Relaxed structures from a DFT study of Mo on Se's site in free-standing monolayer MoSSe (Janus 2H)

They can include metastable forms and reference structures, such as a clean host or a free molecule. Learned potentials proposed many of the starting structures, and made any amorphous part.

A slab (Mo37S36Se35, charge -1, net moment 3 μB), relaxed in r2SCAN+rVV10:
108
Lattice="19.4219 0 0 -9.7109 16.8198 0 0 0 19" pbc="T T F"
Mo 0.002 1.866 7.728
Se 6.437 1.868 7.886
Se 9.712 1.867 7.865
Se 12.986 1.868 7.886
Se 4.824 4.653 7.896
Se 8.082 4.666 7.865
Se 11.341 4.667 7.865
Se 14.599 4.654 7.896
Se -3.218 7.443 7.887
Se 0.001 7.445 7.906
Se 3.219 7.443 7.886
Se 6.465 7.468 7.865
Se 9.712 7.475 7.858
Se 12.958 7.468 7.865
Se -4.854 10.279 7.866
Se -1.617 10.268 7.871
Se 1.618 10.268 7.871
Se 4.856 10.279 7.865
Se 8.094 10.29 7.865
Se 11.329 10.29 7.865
Se -6.492 13.114 7.887
Se -3.245 13.087 7.871
Se 0.001 13.082 7.865
Se 3.246 13.088 7.871
Se 6.494 13.114 7.886
Se 9.712 13.119 7.896
Se -4.881 15.9 7.906
Se -1.627 15.889 7.871
Se 1.629 15.889 7.871
Se 4.883 15.9 7.905
Se 3.114 1.862 7.958
Se 16.309 1.862 7.957
Se -1.551 4.57 7.958
Se 1.551 4.568 7.957
Se -8.148 15.995 7.958
Se 8.151 15.996 7.958
Mo 9.711 5.604 9.548
Mo 8.091 8.41 9.548
Mo 11.331 8.41 9.548
Mo 4.838 2.797 9.601
Mo 8.088 2.8 9.556
Mo 11.335 2.8 9.556
Mo 14.585 2.797 9.601
Mo -3.223 5.594 9.601
Mo 0 5.612 9.64
Mo 3.223 5.593 9.6
Mo 6.468 5.602 9.56
Mo 12.955 5.602 9.561
Mo -4.85 8.407 9.556
Mo -1.617 8.41 9.575
Mo 1.618 8.41 9.575
Mo 4.851 8.407 9.555
Mo -6.473 11.218 9.556
Mo -3.235 11.213 9.555
Mo 0.001 11.214 9.556
Mo 3.237 11.213 9.555
Mo 6.475 11.218 9.556
Mo 9.711 11.22 9.561
Mo -8.096 14.034 9.601
Mo -4.854 14.017 9.575
Mo -1.617 14.016 9.556
Mo 1.619 14.016 9.556
Mo 4.856 14.017 9.574
Mo 8.098 14.034 9.601
Mo -6.468 16.817 9.64
Mo -3.236 16.818 9.575
Mo 0.001 16.818 9.555
Mo 3.238 16.818 9.574
Mo 6.47 16.817 9.639
Mo 0.001 0.027 9.734
Mo -1.594 2.789 9.732
Mo 1.595 2.789 9.733
S 6.484 1.869 11.095
S 9.712 1.868 11.075
S 12.94 1.869 11.095
S 4.86 4.675 11.105
S 8.095 4.671 11.075
S 11.328 4.671 11.075
S 14.562 4.674 11.105
S -3.242 7.483 11.096
S 0.001 7.51 11.12
S 3.243 7.483 11.095
S 6.475 7.477 11.074
S 9.711 7.475 11.068
S 12.948 7.477 11.075
S -4.855 10.278 11.075
S -1.619 10.288 11.083
S 1.621 10.288 11.083
S 4.856 10.278 11.075
S 8.092 10.277 11.074
S 11.331 10.277 11.075
S -6.469 13.073 11.095
S -3.229 13.076 11.083
S 0.001 13.082 11.078
S 3.231 13.076 11.083
S 6.471 13.073 11.095
S 9.712 13.076 11.105
S -4.824 15.868 11.12
S -1.609 15.881 11.083
S 1.611 15.881 11.083
S 4.826 15.867 11.119
S 3.273 1.849 11.183
S 16.15 1.849 11.182
S -1.619 4.712 11.182
S 1.62 4.713 11.182
S -8.057 15.864 11.183
S 8.059 15.864 11.182
S 0 1.868 11.272

A slab (Mo37S36Se35, charge -1, net moment 3 μB), relaxed in HSE06:
108
Lattice="19.289 0 0 -9.6445 16.7047 0 0 0 19" pbc="T T F"
Mo 0 1.856 7.718
Se 6.396 1.856 7.931
Se 9.645 1.855 7.912
Se 12.893 1.856 7.932
Se 4.794 4.624 7.94
Se 8.028 4.635 7.911
Se 11.262 4.636 7.911
Se 14.495 4.624 7.94
Se -3.198 7.395 7.932
Se 3.198 7.396 7.932
Se 6.421 7.418 7.911
Se 9.645 7.424 7.904
Se 12.868 7.418 7.911
Se -4.821 10.209 7.912
Se -1.606 10.199 7.918
Se 1.607 10.199 7.918
Se 4.822 10.209 7.913
Se 8.038 10.219 7.911
Se 11.251 10.219 7.911
Se -6.446 13.021 7.932
Se -3.222 12.998 7.918
Se 0 12.992 7.914
Se 3.223 12.998 7.918
Se 6.447 13.021 7.932
Se 9.645 13.025 7.94
Se -1.616 15.781 7.918
Se 1.616 15.78 7.918
Se 3.107 1.85 7.998
Se 16.183 1.85 7.999
Se -1.548 4.549 7.999
Se 1.548 4.55 7.999
Se 0 7.397 7.951
Se -4.846 15.79 7.95
Se 4.847 15.79 7.951
Se -8.086 15.873 7.998
Se 8.086 15.873 7.999
Mo 9.645 -0.001 9.594
Mo 4.808 2.78 9.635
Mo 8.033 2.782 9.594
Mo 11.256 2.782 9.594
Mo 14.482 2.78 9.635
Mo -3.204 5.558 9.635
Mo 3.204 5.558 9.635
Mo 6.424 5.565 9.598
Mo 9.645 5.566 9.586
Mo 12.865 5.565 9.598
Mo -4.818 8.35 9.594
Mo -1.606 8.354 9.612
Mo 1.607 8.354 9.612
Mo 4.819 8.35 9.594
Mo 8.036 8.353 9.586
Mo 11.253 8.353 9.586
Mo -6.429 11.141 9.594
Mo -3.214 11.137 9.595
Mo 0 11.137 9.596
Mo 3.214 11.137 9.595
Mo 6.43 11.141 9.594
Mo 9.645 11.143 9.598
Mo -8.04 13.935 9.635
Mo -4.82 13.921 9.612
Mo -1.607 13.92 9.596
Mo 1.607 13.92 9.596
Mo 4.821 13.921 9.612
Mo 8.041 13.935 9.635
Mo -3.214 16.703 9.612
Mo 3.214 16.703 9.612
Mo 0 5.575 9.672
Mo -6.424 16.702 9.672
Mo 6.424 16.701 9.672
Mo 0.001 0.019 9.759
Mo -1.59 2.774 9.759
Mo 1.591 2.775 9.759
S 6.439 1.857 11.125
S 9.645 1.857 11.107
S 12.85 1.857 11.125
S 4.828 4.643 11.133
S 8.04 4.64 11.105
S 11.25 4.64 11.105
S 14.461 4.643 11.133
S -3.22 7.432 11.126
S 3.221 7.432 11.125
S 6.431 7.426 11.105
S 9.645 7.424 11.098
S 12.858 7.426 11.105
S 0 7.457 11.148
S -4.823 10.208 11.107
S -1.609 10.217 11.116
S 1.609 10.218 11.116
S 4.823 10.208 11.107
S 8.037 10.206 11.105
S 11.253 10.206 11.105
S -6.426 12.984 11.125
S -3.208 12.987 11.115
S 0 12.993 11.111
S 3.208 12.987 11.116
S 6.426 12.983 11.126
S 9.645 12.986 11.133
S -4.794 15.76 11.148
S -1.599 15.773 11.115
S 1.599 15.773 11.115
S 4.794 15.76 11.148
S 3.251 1.838 11.206
S 16.039 1.837 11.206
S -1.609 4.68 11.206
S 1.61 4.681 11.207
S -8.003 15.755 11.206
S 8.004 15.755 11.207
S 0.001 1.856 11.282

A slab (Mo37S36Se35, charge -2, net moment 2 μB), relaxed in r2SCAN+rVV10:
108
Lattice="19.4219 0 0 -9.7109 16.8198 0 0 0 19" pbc="T T F"
Mo 0.001 1.863 7.733
Se 6.435 1.869 7.881
Se 9.712 1.87 7.86
Se 12.989 1.869 7.881
Se 4.822 4.651 7.892
Se 8.082 4.668 7.858
Se 11.342 4.668 7.858
Se 14.603 4.652 7.892
Se -3.216 7.44 7.88
Se 0.001 7.443 7.902
Se 3.219 7.44 7.88
Se 6.465 7.467 7.859
Se 9.712 7.476 7.851
Se 12.959 7.467 7.859
Se -4.854 10.278 7.86
Se -1.617 10.267 7.867
Se 1.619 10.267 7.867
Se 4.856 10.278 7.86
Se 8.095 10.292 7.859
Se 11.329 10.292 7.859
Se -6.493 13.116 7.882
Se -3.246 13.088 7.867
Se 0.001 13.082 7.862
Se 3.248 13.088 7.867
Se 6.495 13.116 7.881
Se 9.712 13.123 7.891
Se -4.883 15.902 7.901
Se -1.627 15.891 7.867
Se 1.63 15.891 7.867
Se 4.885 15.901 7.901
Se 3.111 1.863 7.951
Se 16.312 1.862 7.951
Se -1.549 4.568 7.953
Se 1.551 4.567 7.953
Se -8.148 15.998 7.955
Se 8.15 15.998 7.955
Mo 9.712 0.002 9.547
Mo 8.087 2.801 9.549
Mo 11.338 2.801 9.548
Mo 9.712 5.605 9.537
Mo -4.848 8.404 9.547
Mo 4.851 8.404 9.547
Mo 8.093 8.411 9.54
Mo 11.332 8.411 9.539
Mo -6.472 11.221 9.549
Mo -3.236 11.214 9.549
Mo 0.001 11.212 9.549
Mo 3.238 11.214 9.55
Mo 6.475 11.221 9.549
Mo 3.242 0.003 9.635
Mo 6.472 -0.001 9.569
Mo 12.952 0 9.569
Mo 16.182 0.002 9.635
Mo 4.835 2.794 9.593
Mo 14.589 2.793 9.593
Mo -3.217 5.593 9.595
Mo 0.001 5.611 9.634
Mo 3.22 5.592 9.595
Mo 6.468 5.601 9.554
Mo 12.956 5.602 9.554
Mo -1.618 8.407 9.569
Mo 1.62 8.407 9.569
Mo 9.712 11.226 9.552
Mo -8.096 14.036 9.596
Mo -4.855 14.018 9.567
Mo -1.617 14.016 9.551
Mo 1.62 14.016 9.551
Mo 4.858 14.018 9.567
Mo 8.098 14.036 9.596
Mo 0.001 0.027 9.731
Mo -1.594 2.789 9.729
Mo 1.596 2.788 9.729
S 6.482 1.871 11.086
S 9.712 1.87 11.064
S 12.942 1.871 11.086
S 4.861 4.673 11.094
S 8.097 4.673 11.063
S 11.327 4.673 11.063
S 14.564 4.673 11.094
S -3.243 7.482 11.087
S 0.001 7.509 11.111
S 3.245 7.482 11.087
S 6.476 7.477 11.063
S 9.712 7.474 11.056
S 12.949 7.478 11.063
S -4.855 10.276 11.065
S -1.618 10.287 11.074
S 1.62 10.287 11.074
S 4.858 10.276 11.065
S 8.094 10.278 11.063
S 11.33 10.278 11.063
S -6.468 13.074 11.087
S -3.231 13.077 11.074
S 0.001 13.08 11.068
S 3.233 13.077 11.074
S 6.471 13.074 11.087
S 9.712 13.076 11.097
S -4.825 15.868 11.111
S -1.608 15.884 11.073
S 1.61 15.884 11.073
S 4.827 15.867 11.111
S 3.273 1.851 11.178
S 16.15 1.851 11.179
S -1.616 4.712 11.177
S 1.619 4.712 11.177
S -8.056 15.865 11.177
S 8.058 15.865 11.177
S 0.001 1.868 11.267

A slab (Mo37S36Se35, charge -2, net moment 2 μB), relaxed in r2SCAN+rVV10:
108
Lattice="19.4219 0 0 -9.7109 16.8198 0 0 0 19" pbc="T T F"
Se 6.507 1.852 7.841
Se 9.711 1.858 7.828
Se 12.915 1.852 7.841
Se -1.614 4.595 7.827
Se 1.615 4.596 7.827
Se 8.096 4.665 7.834
Se 11.326 4.665 7.834
Se -3.252 7.445 7.797
Se 3.253 7.445 7.798
Se 0 7.47 7.772
Se 6.484 7.465 7.81
Se 9.711 7.479 7.81
Se 12.939 7.465 7.81
Se -4.868 10.285 7.786
Se -1.625 10.268 7.773
Se 1.626 10.268 7.773
Se 4.869 10.285 7.787
Se 8.1 10.304 7.792
Se 11.323 10.304 7.792
Se -6.488 13.131 7.802
Se -3.239 13.083 7.79
Se 0 13.073 7.784
Se 3.239 13.083 7.791
Se 6.489 13.13 7.802
Se 9.711 13.157 7.811
Se -4.844 15.892 7.843
Se -1.612 15.875 7.811
Se 1.612 15.875 7.811
Se 4.845 15.892 7.843
Se 3.301 1.849 7.878
Se 16.121 1.848 7.877
Se 4.873 4.632 7.869
Se 14.549 4.632 7.868
Se -8.119 16.033 7.858
Se 8.12 16.033 7.858
Mo 0.002 2.528 8.234
Mo 8.116 2.79 9.529
Mo 11.307 2.79 9.529
Mo -3.238 5.612 9.527
Mo 0 5.647 9.497
Mo 3.239 5.612 9.528
Mo 6.489 5.611 9.523
Mo 9.711 5.615 9.514
Mo 12.934 5.611 9.522
Mo -1.622 8.407 9.465
Mo 1.623 8.407 9.465
Mo 4.863 8.419 9.482
Mo 8.097 8.431 9.489
Mo 11.326 8.431 9.489
Mo 14.559 8.418 9.481
Mo -6.48 11.239 9.476
Mo -3.236 11.21 9.469
Mo 0 11.2 9.462
Mo 3.236 11.21 9.469
Mo 6.48 11.239 9.477
Mo 9.711 11.252 9.48
Mo -4.841 14.006 9.499
Mo -1.611 13.996 9.486
Mo 1.611 13.996 9.486
Mo 4.842 14.006 9.5
Mo -8.086 14.073 9.506
Mo 8.087 14.072 9.506
Mo -3.198 16.798 9.526
Mo 0 16.796 9.51
Mo 3.199 16.798 9.526
Mo 3.292 0.006 9.57
Mo 16.13 0.006 9.57
Mo 0 0.079 9.579
Mo 4.939 2.747 9.578
Mo 14.484 2.747 9.577
Mo 1.923 2.812 9.705
Mo 17.5 2.81 9.703
S 9.711 1.84 11.049
S 0.001 1.982 11.029
S 4.874 4.678 11.046
S 8.105 4.678 11.043
S 11.318 4.678 11.042
S 14.549 4.678 11.046
S -3.245 7.501 11.009
S 0 7.505 10.996
S 3.246 7.501 11.01
S 6.48 7.502 11.017
S 9.711 7.503 11.017
S 12.943 7.502 11.016
S -4.86 10.293 10.993
S -1.618 10.271 10.985
S 1.619 10.271 10.986
S 4.861 10.293 10.994
S 8.097 10.311 11.001
S 11.326 10.311 11.001
S 0 13.049 11.002
S -6.477 13.096 11.014
S -3.224 13.056 11.008
S 3.225 13.056 11.008
S 6.478 13.096 11.014
S 9.711 13.122 11.006
S -1.596 15.841 11.036
S 1.596 15.841 11.036
S 6.556 1.828 11.078
S 12.867 1.828 11.077
S -1.628 4.752 11.088
S 1.629 4.754 11.089
S -4.804 15.839 11.054
S 4.805 15.839 11.054
S -8.083 15.917 11.066
S 8.084 15.917 11.066
S 3.423 1.772 11.228
S 16 1.772 11.227

A slab (Mo37S36Se35, charge -2, net moment 4 μB), relaxed in r2SCAN+rVV10:
108
Lattice="19.4219 0 0 -9.7109 16.8198 0 0 0 19" pbc="T T F"
Mo -0.01 1.847 7.734
Se 3.109 1.863 7.949
Se 6.436 1.867 7.879
Se 9.711 1.869 7.86
Se 12.986 1.868 7.88
Se 16.314 1.863 7.948
Se 14.601 4.649 7.893
Se 4.822 4.65 7.892
Se 8.082 4.668 7.859
Se 11.342 4.667 7.859
Se -3.217 7.441 7.881
Se 0.001 7.446 7.901
Se 3.218 7.442 7.88
Se 6.465 7.468 7.859
Se 9.712 7.476 7.852
Se 12.959 7.467 7.86
Se -4.855 10.278 7.862
Se -1.618 10.267 7.868
Se 1.619 10.268 7.867
Se 4.856 10.278 7.861
Se 8.095 10.293 7.86
Se 11.329 10.293 7.861
Se -6.493 13.115 7.883
Se -3.246 13.088 7.867
Se 0 13.081 7.862
Se 3.247 13.089 7.867
Se 6.493 13.115 7.881
Se 9.711 13.124 7.892
Se -4.881 15.901 7.902
Se -1.627 15.89 7.867
Se 1.629 15.89 7.867
Se 4.883 15.901 7.9
Se -1.549 4.57 7.955
Se 1.55 4.567 7.951
Se -8.146 15.998 7.955
Se 8.15 15.999 7.953
Mo 9.713 0.002 9.548
Mo 8.086 2.801 9.548
Mo 11.336 2.8 9.549
Mo 9.712 5.605 9.539
Mo -4.849 8.404 9.549
Mo 4.851 8.404 9.547
Mo 8.093 8.411 9.54
Mo 11.331 8.411 9.541
Mo 0 11.212 9.55
Mo 3.239 11.216 9.549
Mo 3.244 0.005 9.634
Mo 6.472 0 9.57
Mo 12.951 0 9.569
Mo 16.182 0.003 9.634
Mo 4.835 2.791 9.592
Mo 14.586 2.791 9.594
Mo -3.22 5.591 9.595
Mo 0.004 5.614 9.632
Mo 3.217 5.591 9.592
Mo 6.469 5.603 9.555
Mo 12.957 5.601 9.554
Mo -1.617 8.407 9.569
Mo 1.619 8.407 9.57
Mo -6.474 11.221 9.551
Mo -3.235 11.215 9.551
Mo 6.474 11.22 9.55
Mo 9.711 11.227 9.553
Mo -8.095 14.034 9.597
Mo -4.855 14.018 9.568
Mo -1.619 14.014 9.551
Mo 1.619 14.015 9.552
Mo 4.857 14.018 9.567
Mo 8.094 14.034 9.596
Mo 0 0.02 9.733
Mo -1.597 2.789 9.728
Mo 1.594 2.788 9.726
S 6.482 1.872 11.086
S 9.711 1.87 11.065
S 12.941 1.869 11.087
S 4.859 4.672 11.091
S 8.097 4.672 11.064
S 11.327 4.672 11.064
S 14.562 4.671 11.094
S -3.242 7.481 11.088
S 0.001 7.509 11.112
S 3.244 7.479 11.086
S 6.475 7.478 11.064
S 9.711 7.474 11.058
S 12.948 7.476 11.065
S -4.855 10.276 11.066
S -1.618 10.286 11.075
S 1.621 10.288 11.074
S 4.856 10.276 11.065
S 8.093 10.278 11.064
S 11.329 10.279 11.064
S -6.468 13.073 11.088
S -3.231 13.078 11.076
S 0 13.08 11.07
S 3.233 13.077 11.075
S 6.469 13.074 11.087
S 9.71 13.077 11.097
S -4.825 15.868 11.112
S -1.608 15.883 11.074
S 1.61 15.883 11.074
S 4.827 15.868 11.111
S 3.272 1.852 11.176
S 16.149 1.851 11.178
S -1.615 4.712 11.175
S 1.619 4.711 11.175
S -8.052 15.865 11.178
S 8.055 15.862 11.178
S -0.001 1.866 11.266

A slab (Mo37S36Se35, charge -2), relaxed in r2SCAN+rVV10:
108
Lattice="19.4219 0 0 -9.7109 16.8198 0 0 0 19" pbc="T T F"
Se 3.379 1.754 7.583
Se 6.461 1.888 7.827
Se 9.723 1.875 7.83
Se 8.073 4.675 7.845
Se 11.35 4.664 7.844
Se 9.709 7.465 7.841
Se 12.969 7.453 7.848
Se -4.845 10.252 7.835
Se 11.322 10.266 7.836
Se -6.488 13.068 7.819
Se -3.228 13.067 7.81
Se 0.009 13.083 7.83
Se -4.838 15.844 7.777
Se -8.178 15.904 7.836
Se -1.61 15.89 7.808
Se 1.637 15.894 7.837
Se 13.004 1.87 7.861
Se 16.348 1.86 7.947
Se 14.632 4.648 7.892
Se 4.786 4.691 7.902
Se -3.198 7.429 7.892
Se 0 7.456 7.949
Se 3.211 7.471 7.916
Se 6.456 7.469 7.859
Se -1.609 10.266 7.854
Se 1.617 10.279 7.867
Se 4.849 10.288 7.855
Se 8.084 10.276 7.851
Se 3.245 13.093 7.851
Se 6.476 13.101 7.871
Se 9.677 13.086 7.872
Se 4.888 15.902 7.889
Se -1.512 4.581 8.008
Se 8.118 15.933 7.952
Se 1.555 4.623 8.086
Mo 0.967 1.756 8.302
Mo 9.711 0.001 9.511
Mo 12.947 0 9.548
Mo 4.831 2.78 9.529
Mo 8.093 2.796 9.521
Mo 11.344 2.795 9.529
Mo 9.714 5.595 9.527
Mo 12.964 5.59 9.544
Mo -4.844 8.396 9.542
Mo 8.091 8.401 9.536
Mo 11.336 8.396 9.526
Mo -3.235 11.217 9.52
Mo -0.003 11.235 9.54
Mo 3.232 11.232 9.546
Mo 6.467 11.216 9.546
Mo 9.711 11.2 9.537
Mo 12.953 11.197 9.513
Mo -8.083 14.002 9.533
Mo -4.844 14.003 9.494
Mo -1.619 14.021 9.503
Mo 1.614 14.026 9.528
Mo -6.45 16.761 9.456
Mo -3.244 16.81 9.487
Mo 14.602 2.787 9.582
Mo -3.209 5.588 9.616
Mo 6.462 5.6 9.553
Mo -1.624 8.44 9.586
Mo 4.858 8.436 9.557
Mo 1.614 8.458 9.601
Mo 4.845 14.017 9.56
Mo 8.064 14.008 9.596
Mo 6.471 16.809 9.626
Mo -1.544 2.748 9.721
Mo 0.003 5.674 9.729
Mo 3.224 5.657 9.663
Mo 9.701 16.679 9.739
Mo 1.556 3.013 10.011
S 6.466 1.85 11.03
S 9.711 1.861 11.041
S 9.717 7.463 11.049
S -4.853 10.28 11.044
S 11.341 10.266 11.045
S -6.454 13.06 11.03
S -3.236 13.093 11.029
S -0.014 13.109 11.048
S -4.847 15.868 11.01
S -1.63 15.89 11.021
S 3.279 1.77 11.083
S 12.946 1.864 11.072
S 4.87 4.64 11.089
S 8.096 4.657 11.051
S 11.332 4.66 11.053
S 14.563 4.658 11.094
S -3.246 7.488 11.1
S 6.479 7.475 11.067
S 12.95 7.466 11.056
S 3.267 7.564 11.119
S -1.631 10.327 11.073
S 1.613 10.339 11.09
S 4.854 10.302 11.073
S 8.094 10.269 11.058
S 3.217 13.095 11.069
S 6.445 13.059 11.091
S 9.726 13.063 11.065
S -7.999 15.806 11.109
S 1.6 15.89 11.052
S 4.816 15.873 11.101
S 16.173 1.851 11.153
S -1.629 4.672 11.198
S -0.021 7.597 11.16
S 7.997 15.814 11.215
S -0.045 1.76 11.319
S 1.645 5.022 11.417

A slab (Mo37S36Se35, charge -2, net moment 2 μB), relaxed in r2SCAN+rVV10:
108
Lattice="19.4219 0 0 -9.7109 16.8198 0 0 0 19" pbc="T T F"
Mo 0.002 1.864 7.733
Se 6.435 1.868 7.881
Se 9.712 1.869 7.86
Se 12.989 1.868 7.881
Se 4.822 4.651 7.893
Se 8.082 4.667 7.858
Se 11.342 4.667 7.858
Se 14.602 4.651 7.892
Se -3.217 7.44 7.88
Se 0.001 7.443 7.902
Se 3.219 7.44 7.88
Se 6.465 7.467 7.859
Se 9.712 7.476 7.851
Se 12.959 7.467 7.859
Se -4.854 10.278 7.861
Se -1.617 10.267 7.867
Se 1.619 10.267 7.867
Se 4.856 10.278 7.86
Se 8.095 10.292 7.859
Se 11.329 10.292 7.859
Se -6.493 13.116 7.881
Se -3.246 13.088 7.867
Se 0.001 13.082 7.862
Se 3.248 13.088 7.867
Se 6.495 13.116 7.881
Se 9.712 13.123 7.891
Se -4.883 15.901 7.902
Se -1.627 15.89 7.867
Se 1.63 15.89 7.867
Se 4.885 15.901 7.901
Se 3.112 1.862 7.951
Se 16.313 1.862 7.951
Se -1.548 4.568 7.953
Se 1.551 4.567 7.953
Se -8.147 15.998 7.955
Se 8.15 15.998 7.954
Mo 9.712 0.001 9.547
Mo 8.086 2.801 9.548
Mo 11.338 2.801 9.549
Mo 9.712 5.605 9.537
Mo -4.848 8.404 9.547
Mo 4.851 8.404 9.547
Mo 8.093 8.411 9.539
Mo 11.332 8.411 9.54
Mo -6.472 11.221 9.549
Mo -3.235 11.214 9.55
Mo 0.001 11.212 9.549
Mo 3.238 11.214 9.549
Mo 6.475 11.221 9.549
Mo 3.242 0.003 9.635
Mo 6.472 -0.001 9.569
Mo 12.952 -0.001 9.569
Mo 16.183 0.002 9.635
Mo 4.835 2.793 9.594
Mo 14.589 2.794 9.593
Mo -3.218 5.593 9.595
Mo 0.002 5.611 9.634
Mo 3.219 5.592 9.595
Mo 6.468 5.602 9.554
Mo 12.957 5.601 9.553
Mo -1.618 8.407 9.569
Mo 1.62 8.407 9.569
Mo 9.712 11.226 9.552
Mo -8.096 14.035 9.596
Mo -4.856 14.018 9.567
Mo -1.618 14.016 9.551
Mo 1.62 14.016 9.551
Mo 4.858 14.018 9.567
Mo 8.098 14.036 9.595
Mo 0.001 0.028 9.73
Mo -1.594 2.789 9.729
Mo 1.596 2.789 9.73
S 6.483 1.871 11.086
S 9.712 1.87 11.064
S 12.942 1.871 11.086
S 4.86 4.673 11.094
S 8.097 4.673 11.064
S 11.327 4.673 11.063
S 14.563 4.673 11.094
S -3.243 7.482 11.087
S 0.001 7.509 11.111
S 3.245 7.481 11.087
S 6.476 7.478 11.063
S 9.712 7.474 11.056
S 12.949 7.477 11.063
S -4.856 10.276 11.065
S -1.618 10.287 11.074
S 1.621 10.287 11.074
S 4.857 10.276 11.065
S 8.094 10.278 11.063
S 11.33 10.278 11.063
S -6.469 13.074 11.087
S -3.231 13.077 11.074
S 0.001 13.08 11.069
S 3.233 13.077 11.074
S 6.471 13.074 11.086
S 9.712 13.076 11.097
S -4.825 15.867 11.111
S -1.608 15.883 11.074
S 1.61 15.884 11.074
S 4.828 15.868 11.111
S 3.274 1.851 11.179
S 16.151 1.851 11.178
S -1.616 4.712 11.177
S 1.619 4.712 11.178
S -8.056 15.865 11.177
S 8.058 15.864 11.177
S 0.001 1.868 11.267

A slab (Mo37S36Se35, charge -2, net moment 2 μB), relaxed in HSE06:
108
Lattice="19.289 0 0 -9.6445 16.7047 0 0 0 19" pbc="T T F"
Mo 0.003 1.851 7.723
Se 6.396 1.855 7.93
Se 9.645 1.856 7.912
Se 12.895 1.855 7.931
Se 4.793 4.622 7.939
Se 8.028 4.635 7.909
Se 11.263 4.635 7.909
Se 14.497 4.622 7.939
Se -3.197 7.393 7.929
Se 3.198 7.394 7.929
Se 6.421 7.417 7.91
Se 9.645 7.424 7.903
Se 12.869 7.417 7.91
Se -4.82 10.207 7.913
Se -1.606 10.198 7.918
Se 1.608 10.199 7.918
Se 4.822 10.208 7.913
Se 8.039 10.22 7.911
Se 11.251 10.22 7.911
Se -6.446 13.022 7.931
Se -3.223 12.998 7.919
Se 0.001 12.992 7.916
Se 3.224 12.998 7.919
Se 6.448 13.022 7.931
Se 9.645 13.027 7.938
Se -4.846 15.79 7.95
Se -1.615 15.78 7.919
Se 1.617 15.781 7.919
Se 4.847 15.79 7.95
Se 3.105 1.85 7.992
Se 16.185 1.849 7.993
Se -1.546 4.548 7.994
Se 1.547 4.549 7.994
Se 0.001 7.396 7.95
Se -8.086 15.876 7.997
Se 8.087 15.876 7.997
Mo 6.428 -0.001 9.61
Mo 9.645 0.001 9.591
Mo 4.804 2.776 9.629
Mo 8.031 2.782 9.591
Mo 11.259 2.782 9.592
Mo 14.486 2.776 9.63
Mo -3.199 5.556 9.631
Mo 3.2 5.557 9.63
Mo 6.425 5.563 9.595
Mo 9.645 5.566 9.581
Mo 12.866 5.563 9.595
Mo -4.816 8.346 9.59
Mo -1.608 8.35 9.61
Mo 4.818 8.346 9.59
Mo 1.609 8.351 9.61
Mo 8.037 8.352 9.584
Mo 11.254 8.353 9.584
Mo -6.429 11.143 9.592
Mo -3.214 11.136 9.594
Mo 0.001 11.135 9.593
Mo 3.215 11.137 9.594
Mo 6.43 11.142 9.593
Mo 9.645 11.147 9.594
Mo -8.041 13.936 9.632
Mo -4.822 13.921 9.609
Mo -1.607 13.92 9.596
Mo 1.608 13.92 9.596
Mo 4.824 13.921 9.609
Mo 8.043 13.936 9.632
Mo 3.218 16.703 9.611
Mo 3.22 0.002 9.669
Mo 16.07 0.001 9.669
Mo 0.001 5.572 9.667
Mo 0.001 0.021 9.757
Mo -1.589 2.772 9.754
Mo 1.592 2.774 9.755
S 6.436 1.859 11.119
S 9.645 1.857 11.1
S 12.854 1.858 11.119
S 4.826 4.64 11.124
S 8.041 4.641 11.099
S 11.249 4.641 11.099
S 14.464 4.64 11.125
S -3.221 7.429 11.121
S 3.223 7.429 11.12
S 6.43 7.425 11.099
S 9.645 7.421 11.092
S 12.86 7.425 11.099
S 0 7.453 11.141
S -4.823 10.204 11.101
S -1.607 10.215 11.11
S 1.609 10.216 11.11
S 4.824 10.204 11.101
S 8.039 10.207 11.099
S 11.252 10.208 11.099
S -6.426 12.985 11.12
S -3.21 12.988 11.11
S 0 12.99 11.106
S 3.212 12.988 11.111
S 6.428 12.986 11.12
S 9.645 12.986 11.128
S -4.796 15.761 11.142
S -1.598 15.776 11.11
S 1.599 15.776 11.11
S 4.797 15.76 11.143
S 3.25 1.839 11.203
S 16.041 1.839 11.203
S -1.607 4.677 11.201
S 1.608 4.679 11.202
S -8.003 15.757 11.201
S 8.005 15.756 11.202
S 0.001 1.855 11.277
